Relaxed structures from a DFT study of these cases:
- WCl5 adsorbed on a full inhibitor layer of (dimethylamino)trimethylsilane (bound by SiMe3(NMe2) → SiC5H14N* + ½ H2; 2.0 per nm²) on bare W(110)
- the reaction WCl5 → WCl4* + Cl* at a full inhibitor layer of (dimethylamino)trimethylsilane (bound by SiMe3(NMe2) → SiC5H14N* + ½ H2; 2.0 per nm²) on bare W(110)
- WCl5 adsorbed on a full inhibitor layer of (dimethylamino)trimethylsilane (bound by SiMe3(NMe2) → SiC5H14N* + ½ H2; 2.0 per nm²), less one molecule per cell, on bare W(110)
- the reaction WCl5 → WCl4* + Cl* at a full inhibitor layer of (dimethylamino)trimethylsilane (bound by SiMe3(NMe2) → SiC5H14N* + ½ H2; 2.0 per nm²), less one molecule per cell, on bare W(110)

They can include metastable forms and reference structures, such as a clean host or a free molecule. Learned potentials proposed many of the starting structures, and made any amorphous part.

A slab (C10Cl5H28N2Si2W85, net moment 0.7 μB), relaxed in r2SCAN+rVV10 with the first 42 atoms held:
132
Lattice="12.9382 0 0 -5.9863 11.47 0 0 0 25" pbc="T T F"
W 3.862 0.273 6
W 11.586 0.819 6
W 6.373 1.365 6
W 1.159 1.912 6
W 8.883 2.458 6
W 3.669 3.004 6
W -1.545 3.55 6
W 6.179 4.096 6
W 0.965 4.643 6
W 8.69 5.189 6
W 3.476 5.735 6
W -1.738 6.281 6
W 5.986 6.827 6
W 0.772 7.374 6
W 8.497 7.92 6
W 3.283 8.466 6
W -1.931 9.012 6
W 5.793 9.558 6
W 0.579 10.104 6
W -4.635 10.651 6
W 3.09 11.197 6
W 0 0 8.235
W 7.724 0.546 8.235
W 2.51 1.092 8.235
W 10.235 1.639 8.235
W 5.021 2.185 8.235
W -0.193 2.731 8.235
W 7.531 3.277 8.235
W 2.317 3.823 8.235
W 10.042 4.37 8.235
W 4.828 4.916 8.235
W -0.386 5.462 8.235
W 7.338 6.008 8.235
W 2.124 6.554 8.235
W -3.09 7.101 8.235
W 4.635 7.647 8.235
W -0.579 8.193 8.235
W 7.145 8.739 8.235
W 1.931 9.285 8.235
W -3.283 9.832 8.235
W 4.441 10.378 8.235
W -0.772 10.924 8.235
W 3.887 0.254 10.443
W 11.591 0.837 10.49
W 6.371 1.382 10.45
W 1.16 1.915 10.48
W 8.881 2.46 10.477
W 3.662 2.992 10.47
W -1.554 3.554 10.459
W 6.181 4.12 10.477
W 0.947 4.619 10.489
W 8.682 5.19 10.484
W 3.462 5.716 10.478
W -1.746 6.27 10.469
W 5.977 6.831 10.466
W 0.781 7.375 10.487
W 8.491 7.918 10.484
W 3.279 8.464 10.473
W -1.933 9.006 10.463
W 5.808 9.565 10.454
W 0.59 10.104 10.491
W -4.622 10.664 10.477
W 3.076 11.184 10.473
W 2.58 1.077 12.65
W 10.223 1.639 12.606
W 5.096 2.189 12.583
W 4.828 4.919 12.603
W -0.405 5.47 12.618
W 2.124 6.536 12.612
W -3.099 7.098 12.623
W 4.596 7.661 12.601
W -0.59 8.192 12.613
W 7.129 8.769 12.596
W 4.4 10.347 12.595
W -0.73 10.929 12.583
W 0.008 0.05 12.73
W 7.752 0.51 12.663
W 7.555 3.264 12.65
W 9.979 4.395 12.68
W -3.299 9.798 12.655
W -0.246 2.751 12.759
W 2.325 3.76 12.77
W 7.308 6.07 12.752
W 1.876 9.221 12.818
C 9.385 0.253 14.309
H 4.133 10.842 14.51
C 8.948 3.782 14.612
H 7.906 3.322 14.7
H 9.967 1.071 14.806
Cl -2.892 11.172 14.791
W 1.351 1.739 14.87
H 9.544 3.031 15.148
N 7.221 6.103 15.118
H -2.715 7.255 15.096
Cl -0.547 3.181 15.214
Cl 2.622 3.833 15.206
H 5.121 5.849 15.156
N 1.871 9.339 15.184
Cl 6.849 11.278 15.189
H 6.228 7.958 15.317
H 7.996 8.081 15.298
H 5.865 0.517 15.424
H 6.034 4.343 15.372
H 2.632 7.382 15.438
H -0.242 9.582 15.366
H 0.34 7.908 15.465
H 3.867 8.649 15.452
C 6.012 5.403 15.625
Si 8.728 5.267 15.716
C 7.156 7.485 15.658
Si 2.234 11.074 15.657
C 2.858 8.396 15.781
C 0.551 8.943 15.752
C -2.828 6.509 15.897
H -1.875 5.975 15.96
C 6.693 0.564 16.128
H 6.983 1.616 16.21
H 5.919 5.516 16.711
H -2.97 7.068 16.828
H 7.159 7.48 16.756
H 0.568 9.004 16.849
H 2.809 8.421 16.875
H 6.347 0.238 17.114
H 4.259 10.603 17.078
Cl 1.726 1.522 17.239
C 3.277 11.059 17.214
H 9.43 0.629 17.513
H 7.664 3.858 17.509
C 8.414 4.65 17.462
H 9.352 4.237 17.847
H 2.774 10.562 18.047
H 8.112 5.446 18.147

A slab (C10Cl5H28N2Si2W85), relaxed in r2SCAN+rVV10 with the first 42 atoms held:
132
Lattice="12.9382 0 0 -5.9863 11.47 0 0 0 25" pbc="T T F"
W 3.862 0.273 6
W 11.586 0.819 6
W 6.373 1.365 6
W 1.159 1.912 6
W 8.883 2.458 6
W 3.669 3.004 6
W -1.545 3.55 6
W 6.179 4.096 6
W 0.965 4.643 6
W 8.69 5.189 6
W 3.476 5.735 6
W -1.738 6.281 6
W 5.986 6.827 6
W 0.772 7.374 6
W 8.497 7.92 6
W 3.283 8.466 6
W -1.931 9.012 6
W 5.793 9.558 6
W 0.579 10.104 6
W -4.635 10.651 6
W 3.09 11.197 6
W 0 0 8.235
W 7.724 0.546 8.235
W 2.51 1.092 8.235
W 10.235 1.639 8.235
W 5.021 2.185 8.235
W -0.193 2.731 8.235
W 7.531 3.277 8.235
W 2.317 3.823 8.235
W 10.042 4.37 8.235
W 4.828 4.916 8.235
W -0.386 5.462 8.235
W 7.338 6.008 8.235
W 2.124 6.554 8.235
W -3.09 7.101 8.235
W 4.635 7.647 8.235
W -0.579 8.193 8.235
W 7.145 8.739 8.235
W 1.931 9.285 8.235
W -3.283 9.832 8.235
W 4.441 10.378 8.235
W -0.772 10.924 8.235
W 3.885 0.258 10.461
W 11.588 0.838 10.479
W 6.367 1.372 10.463
W 1.164 1.912 10.5
W 8.882 2.469 10.491
W 3.667 2.989 10.469
W -1.562 3.565 10.454
W 6.177 4.113 10.475
W 0.948 4.625 10.482
W 8.668 5.18 10.482
W 3.465 5.719 10.47
W -1.756 6.26 10.479
W 5.977 6.83 10.462
W 0.783 7.387 10.475
W 8.489 7.905 10.473
W 3.285 8.47 10.469
W -1.925 9.017 10.463
W 5.812 9.564 10.452
W 0.601 10.11 10.482
W -4.62 10.663 10.471
W 3.078 11.184 10.472
W 10.224 1.616 12.612
W 5.083 2.199 12.602
W 4.823 4.92 12.602
W -0.369 5.537 12.62
W 2.129 6.547 12.602
W -3.109 7.099 12.602
W 4.594 7.666 12.592
W -0.592 8.176 12.588
W 7.13 8.762 12.591
W -3.295 9.757 12.623
W 4.41 10.347 12.594
W -0.737 10.953 12.643
W 0.042 0.04 12.732
W 7.745 0.501 12.671
W 2.561 1.093 12.704
W -0.251 2.729 12.732
W 7.554 3.257 12.662
W 7.299 6.066 12.728
W 2.326 3.763 12.755
W 9.959 4.352 12.801
W 1.88 9.22 12.817
C 9.405 0.242 14.311
H 4.18 10.84 14.497
Cl -1.165 4.418 14.614
Cl -2.349 10.843 14.635
W 1.105 1.914 14.727
H 7.741 3.322 14.722
C 8.777 3.802 14.683
H 9.988 1.079 14.785
H 4.962 5.851 14.98
N 7.061 6.117 15.104
H 9.371 3.051 15.221
Cl 2.333 3.958 15.2
H -2.705 7.069 15.204
H 6.062 7.976 15.204
N 1.915 9.314 15.197
Cl 7.023 11.232 15.177
H 5.871 4.358 15.334
H 7.831 8.092 15.269
H 2.645 7.343 15.418
H 3.902 8.591 15.424
H -0.185 9.59 15.426
H 5.997 0.589 15.511
C 5.821 5.429 15.536
H 0.364 7.903 15.471
C 6.97 7.509 15.603
Si 2.316 11.036 15.69
Si 8.513 5.274 15.8
C 2.895 8.35 15.767
C 0.6 8.927 15.779
C -3.081 6.538 16.089
C 6.818 0.554 16.223
H 7.166 1.582 16.374
H 5.631 5.585 16.604
H -2.224 6.047 16.554
H 6.92 7.536 16.701
H -3.448 7.29 16.793
H 2.864 8.363 16.862
H 0.64 8.96 16.876
H 4.381 10.493 17.023
Cl 0.597 2.166 17.068
H 6.454 0.186 17.187
C 3.418 10.975 17.204
H 9.618 0.535 17.505
H 7.305 3.883 17.516
C 8.081 4.65 17.518
H 8.981 4.206 17.955
H 2.938 10.483 18.054
H 7.764 5.452 18.189
